Relaxed point defects in LaNaMgTeO6 (P21)

Each is one defect in a periodic cell, named by the atoms that it adds and removes. Nearby atoms may have rearranged, and its site needn't be the most stable one. Unless it was free, the lattice is the bulk crystal's, which may come from another functional.

One O vacancy (La8Mg8Na8O47Te8, charge +2), loosely relaxed in r2SCAN:
79
Lattice="0 -11.0786 0 11.1057 0 -0.003 5.5203 -5.5393 7.894" pbc="T T T"
O 1.162 -10.986 0.049
La 9.771 -10.931 0.026
La 1.408 -8.263 0.021
La 9.763 -5.659 0.009
O 1.146 -5.627 0.019
O 6.676 -5.579 0.048
La 4.198 -5.514 0.001
La 1.486 -2.718 0.02
O 6.624 -11.119 0.075
La 6.831 -2.74 0.055
O 8.231 -9.685 1.614
O 8.324 -6.874 1.616
O 2.744 -4.185 1.596
O 8.319 -4.166 1.552
O 2.782 -1.279 1.632
O 8.38 -1.312 1.562
O 2.712 -9.686 1.666
O 2.736 -6.833 1.675
O 11.133 -4.107 1.767
O 11.18 -1.384 1.889
Te 6.968 -11.102 2.021
Te 12.502 -11.058 2.004
Te 6.985 -5.537 2.007
Te 12.48 -5.492 1.975
O 5.593 -4.237 2.022
O 5.736 -12.549 2.132
O 5.542 -9.835 2.101
O 11.127 -9.744 2.085
Mg 4.175 -8.299 2.071
Mg 9.701 -8.305 2.113
O 5.702 -6.947 2.075
O 11.139 -6.835 2.065
Mg 4.157 -2.763 2.102
Mg 9.675 -2.76 2.256
Na 7.049 -8.425 3.702
Na 4.179 -11.327 3.802
O 12.807 -11.111 3.836
O 7.353 -11.013 3.839
Na 12.291 -8.286 3.825
O 7.334 -5.499 3.831
O 12.73 -5.365 3.81
Na 4.097 -5.328 3.77
O 3.733 -13.857 4.028
Na 12.458 -13.816 3.998
Na 9.753 -11.063 4.016
O 9.372 -8.301 4.049
O 3.743 -8.126 3.997
Na 9.752 -5.686 4.046
Na 6.857 -2.83 3.975
O 9.285 -13.801 4.093
Te 4.119 -13.867 5.844
O 5.508 -12.564 5.767
O 11.116 -12.623 5.832
Mg 6.954 -11.094 5.78
Mg 12.471 -11.095 5.794
Te 4.056 -8.291 5.764
O 11.117 -7.073 5.82
Mg 6.946 -5.496 5.785
Mg 12.454 -5.53 5.793
O 5.346 -4.238 5.763
Te 9.673 -13.854 5.892
O 10.929 -9.755 5.896
Te 9.68 -8.315 5.874
O 10.876 -4.243 5.866
O 5.36 -9.624 6.073
O 8.394 -6.905 6.229
O 8.26 -15.1 6.303
O 13.83 -15.146 6.287
O 13.937 -12.486 6.26
O 8.419 -12.448 6.3
O 8.284 -9.591 6.275
O 5.411 -7.08 6.289
O 13.915 -9.574 6.395
O 13.945 -6.988 6.424
O 15.556 -13.866 7.815
La 9.686 -16.548 7.891
O 9.965 -13.845 7.863
La 12.433 -13.809 7.882
O 9.906 -8.27 7.85

One O vacancy (La8Mg8Na8O47Te8), loosely relaxed in r2SCAN:
79
Lattice="0 -11.0786 0 11.1057 0 -0.003 5.5203 -5.5393 7.894" pbc="T T T"
O 1.003 -11.055 0.077
O 6.636 -11.08 0.056
O 0.988 -5.669 0.068
O 6.655 -5.677 0.056
O 2.594 -4.128 1.548
O 8.171 -4.125 1.546
O 2.604 -9.65 1.591
O 8.195 -9.63 1.614
O 2.815 -6.782 1.576
O 2.798 -1.227 1.584
O 8.372 -1.241 1.6
O 8.411 -6.8 1.674
Mg 9.747 -8.308 1.918
Te 6.944 -11.08 2.009
Te 12.466 -11.074 2.027
Te 6.939 -5.555 2.004
Te 12.476 -5.568 2.015
O 5.464 -4.331 1.986
O 5.479 -9.858 2.09
Mg 4.113 -8.304 2.083
O 5.762 -7.045 2.147
O 10.982 -4.386 2.086
Mg 4.11 -2.769 2.086
Mg 9.689 -2.773 2.06
O 5.735 -1.48 2.091
O 11.305 -1.506 2.118
O 10.96 -9.899 2.184
O 11.333 -7.099 2.204
O 7.349 -10.972 3.822
O 12.893 -11.002 3.832
O 7.313 -5.393 3.812
O 12.91 -5.431 3.815
Na 9.766 -11.328 3.891
Na 4.17 -11.181 3.901
Na 6.549 -8.511 3.923
Na 4.185 -5.639 3.891
Na 9.692 -5.323 3.902
Na 6.868 -2.851 3.892
Na 12.406 -2.855 3.899
O 3.686 -13.783 4.017
O 9.283 -13.824 4.023
Na 12.471 -8.385 3.981
O 3.736 -8.233 4.035
O 5.6 -12.696 5.727
O 5.26 -9.837 5.736
Te 9.641 -8.307 5.713
Mg 6.884 -5.531 5.739
Mg 12.471 -5.532 5.735
O 5.244 -4.31 5.731
Te 4.105 -13.868 5.825
Te 9.659 -13.863 5.849
O 11.128 -12.661 5.76
Mg 6.891 -11.094 5.755
Mg 12.464 -11.097 5.755
O 5.586 -7.129 5.772
O 11.183 -7.078 5.834
O 10.842 -4.275 5.771
O 10.9 -9.83 5.907
Te 4.104 -8.321 5.856
O 8.219 -15.092 6.259
O 13.772 -15.088 6.287
O 8.419 -12.436 6.251
O 13.987 -12.44 6.28
O 8.175 -9.614 6.316
O 13.765 -9.548 6.273
O 13.98 -6.89 6.277
O 8.361 -6.817 6.283
O 9.972 -13.886 7.814
O 15.579 -13.895 7.795
La 9.67 -10.945 7.824
O 15.562 -8.355 7.807
O 9.899 -8.286 7.753
La 6.947 -8.202 7.829
La 12.344 -8.224 7.826
La 9.673 -5.505 7.832
La 15.212 -16.551 7.865
La 6.919 -13.767 7.858
La 12.413 -13.783 7.887
La 15.201 -10.975 7.864

One O vacancy (La8Mg8Na8O47Te8, charge +1, atomic moments summing to 0.8 μB), loosely relaxed in r2SCAN:
79
Lattice="0 -11.0786 0 11.1057 0 -0.003 5.5203 -5.5393 7.894" pbc="T T T"
O 6.64 -5.622 0.043
La 1.344 -2.678 -0.001
La 6.928 -2.676 0.018
O 1.031 -11.091 0.061
O 6.618 -11.11 0.053
O 1.02 -5.638 0.051
O 2.623 -4.14 1.542
O 2.61 -9.651 1.582
O 8.194 -9.631 1.585
O 2.795 -6.801 1.587
O 8.384 -6.816 1.639
O 8.193 -4.141 1.582
O 2.804 -1.237 1.581
O 8.38 -1.233 1.608
Mg 9.74 -8.308 1.869
Te 6.949 -11.069 2.016
Te 12.471 -11.075 2.019
Te 6.938 -5.563 2.008
Te 12.476 -5.559 2.009
O 5.484 -4.326 2.028
O 11.016 -4.337 2.047
O 5.757 -12.557 2.12
O 5.471 -9.857 2.072
O 10.975 -9.883 2.138
Mg 4.107 -8.303 2.09
O 5.732 -7.033 2.096
Mg 4.126 -2.771 2.099
Mg 9.691 -2.763 2.081
O 11.306 -1.502 2.114
O 11.291 -7.061 2.166
O 12.89 -10.989 3.822
O 7.362 -10.915 3.823
O 7.323 -5.473 3.819
O 12.886 -5.431 3.811
Na 9.773 -11.318 3.908
Na 4.169 -11.183 3.916
Na 6.507 -8.48 3.917
Na 12.475 -8.378 3.939
Na 4.173 -5.618 3.907
Na 9.7 -5.293 3.877
Na 6.85 -2.869 3.914
Na 12.415 -2.851 3.909
O 3.684 -13.777 4.014
O 9.281 -13.844 4.027
O 3.754 -8.224 4.036
O 5.591 -12.677 5.729
Mg 6.892 -11.091 5.745
Mg 12.464 -11.1 5.743
O 11.193 -7.162 5.74
Mg 6.885 -5.539 5.743
Mg 12.466 -5.533 5.736
O 5.26 -4.294 5.728
Te 4.103 -13.862 5.816
Te 9.656 -13.87 5.848
O 11.136 -12.678 5.766
O 10.786 -9.901 5.773
O 5.262 -9.82 5.767
O 5.569 -7.119 5.815
O 10.836 -4.29 5.797
Te 9.662 -8.326 5.876
Te 15.194 -8.317 5.855
O 8.422 -12.431 6.245
O 8.219 -15.1 6.269
O 13.776 -15.092 6.274
O 13.981 -12.435 6.272
O 8.181 -9.568 6.308
O 13.748 -9.545 6.267
O 8.408 -6.853 6.265
O 13.962 -6.887 6.276
La 15.225 -16.545 7.844
O 9.96 -13.869 7.817
O 15.574 -13.888 7.778
La 6.906 -13.763 7.844
O 9.984 -8.321 7.792
O 15.507 -8.35 7.821
La 9.668 -16.523 7.889
La 12.418 -13.777 7.865
La 9.68 -11.027 7.884
La 15.209 -10.991 7.858

One O vacancy (La8Mg8Na8O47Te8, charge +2), loosely relaxed in HSE06:
79
Lattice="0 -11.0786 0 11.1057 0 -0.003 5.5203 -5.5393 7.894" pbc="T T T"
La 9.729 -11.035 0.032
La 4.207 -5.677 0.01
O 6.675 -5.696 0.045
O 1.127 -5.65 0.012
La 9.739 -5.552 0.009
La 1.232 -2.734 0.021
O 6.707 -11.116 0.121
La 4.206 -10.998 0.067
La 6.966 -8.252 0.063
O 1.09 -0.172 0.07
La 7.098 -2.674 0.184
O 2.767 -4.19 1.5
O 2.686 -9.731 1.572
O 8.297 -9.677 1.635
O 2.748 -6.888 1.616
O 8.307 -4.235 1.621
O 2.804 -1.349 1.608
O 8.356 -12.328 1.793
O 8.243 -6.866 1.761
O 5.609 -4.107 1.776
O 11.179 -4.193 1.888
Te 1.415 -11.117 2.002
O 11.134 -9.804 1.954
O 5.603 -9.699 2.039
O 11.222 -6.886 2.014
Te 1.429 -5.528 1.953
Te 6.903 -5.514 1.993
Te 6.973 -11.014 2.08
Mg 4.107 -8.314 2.125
Mg 9.736 -8.275 2.112
O 5.528 -6.816 2.106
Mg 9.73 -2.78 2.149
O 11.257 -12.519 2.156
O 5.683 -12.415 2.183
Mg 4.155 -2.754 2.244
Na 12.447 -8.394 3.73
O 12.878 -11.016 3.813
O 12.847 -5.452 3.778
Na 9.611 -5.439 3.817
O 7.097 -5.324 3.822
Na 12.471 -13.793 3.908
Na 9.775 -11.393 3.929
O 7.331 -10.817 3.894
Na 6.49 -8.284 3.93
Na 6.902 -13.882 4.021
Na 4.182 -11.007 4.019
Na 4.217 -5.546 3.986
O 3.771 -8.438 4.076
O 9.915 -7.896 4.117
O 3.772 -2.959 4.114
O 9.332 -2.911 4.069
O 5.534 -12.573 5.722
Mg 12.609 -5.371 5.733
O 11.172 -12.777 5.764
Mg 6.903 -11.101 5.806
Mg 12.467 -11.098 5.767
O 10.745 -9.894 5.792
Te 9.535 -8.445 5.812
O 5.359 -6.959 5.787
Mg 6.885 -5.552 5.792
Te 9.699 -13.967 5.882
Te 4.136 -13.828 5.912
Te 15.126 -8.29 5.902
O 10.84 -4.445 5.852
O 5.402 -15.233 6.044
O 5.353 -9.658 6.021
O 8.274 -7.059 6.137
O 8.449 -12.532 6.233
O 13.967 -12.445 6.218
O 13.758 -6.957 6.186
O 8.282 -15.188 6.35
O 13.871 -15.103 6.388
O 8.252 -9.643 6.423
O 13.797 -9.599 6.362
O 10.44 -7.744 7.274
O 10.028 -13.883 7.826
La 6.859 -13.819 7.875
O 15.505 -13.68 7.856
O 15.371 -8.124 7.868

One O vacancy (La8Mg8Na8O47Te8, charge +1, atomic moments summing to 0.8 μB), loosely relaxed in HSE06:
79
Lattice="0 -11.0786 0 11.1057 0 -0.003 5.5203 -5.5393 7.894" pbc="T T T"
O 6.634 -5.624 0.047
La 1.334 -2.665 0.006
La 6.934 -2.665 0.018
O 1.02 -11.097 0.067
O 1.011 -5.648 0.057
O 6.614 -0.043 0.06
O 2.614 -4.147 1.534
O 2.603 -9.655 1.568
O 8.185 -9.635 1.572
O 2.791 -6.796 1.577
O 8.379 -6.811 1.628
O 8.184 -4.144 1.572
O 2.796 -1.234 1.57
O 8.371 -1.23 1.6
Mg 9.742 -8.308 1.853
Te 6.945 -11.066 2.01
Te 12.47 -11.073 2.009
Te 6.936 -5.563 1.999
Te 12.472 -5.562 1.998
O 5.487 -4.332 2.023
O 11.018 -4.343 2.037
O 5.768 -12.56 2.115
O 5.473 -9.864 2.062
O 10.977 -9.888 2.128
Mg 4.106 -8.304 2.091
O 5.737 -7.031 2.087
Mg 4.127 -2.77 2.107
Mg 9.693 -2.761 2.085
O 11.309 -1.496 2.11
O 11.291 -7.057 2.165
O 12.886 -10.991 3.809
O 7.353 -10.914 3.812
O 7.322 -5.48 3.807
O 12.878 -5.435 3.798
Na 9.769 -11.314 3.912
Na 4.167 -11.185 3.917
Na 6.509 -8.471 3.915
Na 12.487 -8.373 3.929
Na 4.169 -5.613 3.91
Na 9.702 -5.298 3.88
Na 6.852 -2.867 3.917
Na 12.422 -2.846 3.907
O 3.693 -13.779 4.027
O 9.287 -13.838 4.038
O 3.764 -8.22 4.047
O 5.595 -12.689 5.736
Mg 6.891 -11.087 5.743
Mg 12.465 -11.095 5.739
Mg 6.886 -5.541 5.741
Mg 12.457 -5.536 5.732
O 5.251 -4.3 5.736
Te 4.108 -13.866 5.825
O 11.146 -12.692 5.771
O 10.783 -9.889 5.766
O 5.246 -9.825 5.775
O 11.186 -7.174 5.752
O 5.575 -7.136 5.825
O 10.819 -4.294 5.806
Te 9.661 -13.866 5.856
Te 9.66 -8.33 5.9
Te 15.194 -8.318 5.865
O 8.222 -15.092 6.275
O 13.777 -15.085 6.285
O 8.436 -12.428 6.256
O 13.994 -12.438 6.281
O 8.176 -9.555 6.323
O 13.75 -9.535 6.276
O 8.411 -6.865 6.28
O 13.97 -6.888 6.284
La 15.225 -16.535 7.844
O 9.969 -13.875 7.809
O 15.583 -13.898 7.77
La 6.907 -13.753 7.843
O 15.511 -8.355 7.817
O 9.996 -8.333 7.798
La 9.673 -16.511 7.888
La 12.413 -13.764 7.864
La 9.684 -11.009 7.881
La 15.212 -10.976 7.855

One O vacancy (La8Mg8Na8O47Te8), loosely relaxed in HSE06:
79
Lattice="0 -11.0786 0 11.1057 0 -0.003 5.5203 -5.5393 7.894" pbc="T T T"
O 0.989 -11.061 0.083
O 6.633 -11.089 0.064
O 0.978 -5.678 0.075
O 6.65 -5.684 0.06
O 2.583 -4.133 1.539
O 8.162 -4.128 1.539
O 2.594 -9.654 1.579
O 8.186 -9.633 1.605
O 2.81 -6.778 1.567
O 2.792 -1.223 1.572
O 8.365 -1.237 1.591
O 8.406 -6.794 1.668
Mg 9.75 -8.307 1.901
Te 6.941 -11.078 2.004
Te 12.463 -11.073 2.017
Te 6.936 -5.556 1.996
Te 12.472 -5.571 2.006
O 5.467 -4.337 1.974
O 5.482 -9.866 2.084
Mg 4.113 -8.305 2.084
O 5.771 -7.047 2.142
O 10.981 -4.397 2.079
Mg 4.11 -2.768 2.088
Mg 9.691 -2.772 2.064
O 5.749 -1.486 2.081
O 11.309 -1.502 2.115
O 10.96 -9.905 2.174
O 11.336 -7.099 2.203
O 7.344 -10.971 3.813
O 12.889 -11.005 3.818
O 7.308 -5.397 3.802
O 12.902 -5.435 3.802
Na 9.765 -11.324 3.897
Na 4.169 -11.18 3.901
Na 6.552 -8.502 3.922
Na 4.183 -5.636 3.893
Na 9.693 -5.324 3.905
Na 12.414 -2.85 3.897
Na 6.87 -2.845 3.896
O 3.7 -13.783 4.028
O 9.289 -13.818 4.034
Na 12.485 -8.382 3.966
O 3.747 -8.23 4.047
O 5.604 -12.708 5.735
O 5.244 -9.842 5.746
Te 9.637 -8.305 5.734
Mg 6.885 -5.532 5.738
Mg 12.463 -5.534 5.732
O 5.233 -4.317 5.739
Te 4.11 -13.872 5.833
O 11.137 -12.675 5.766
Mg 6.891 -11.089 5.755
Mg 12.464 -11.094 5.751
O 5.589 -7.144 5.78
O 10.828 -4.275 5.779
Te 9.662 -13.86 5.856
O 10.897 -9.823 5.9
Te 4.105 -8.323 5.866
O 11.185 -7.092 5.853
O 8.222 -15.084 6.268
O 13.773 -15.08 6.295
O 8.431 -12.432 6.261
O 14 -12.443 6.287
O 8.169 -9.6 6.331
O 13.768 -9.539 6.283
O 13.989 -6.892 6.285
O 8.359 -6.826 6.301
O 9.903 -8.291 7.744
La 9.678 -16.572 7.83
O 9.981 -13.892 7.806
O 15.587 -13.905 7.786
La 9.675 -10.927 7.819
O 15.568 -8.362 7.803
La 6.935 -8.187 7.835
La 12.351 -8.212 7.826
La 15.211 -16.539 7.863
La 6.918 -13.757 7.857
La 12.41 -13.772 7.887
La 15.202 -10.963 7.864
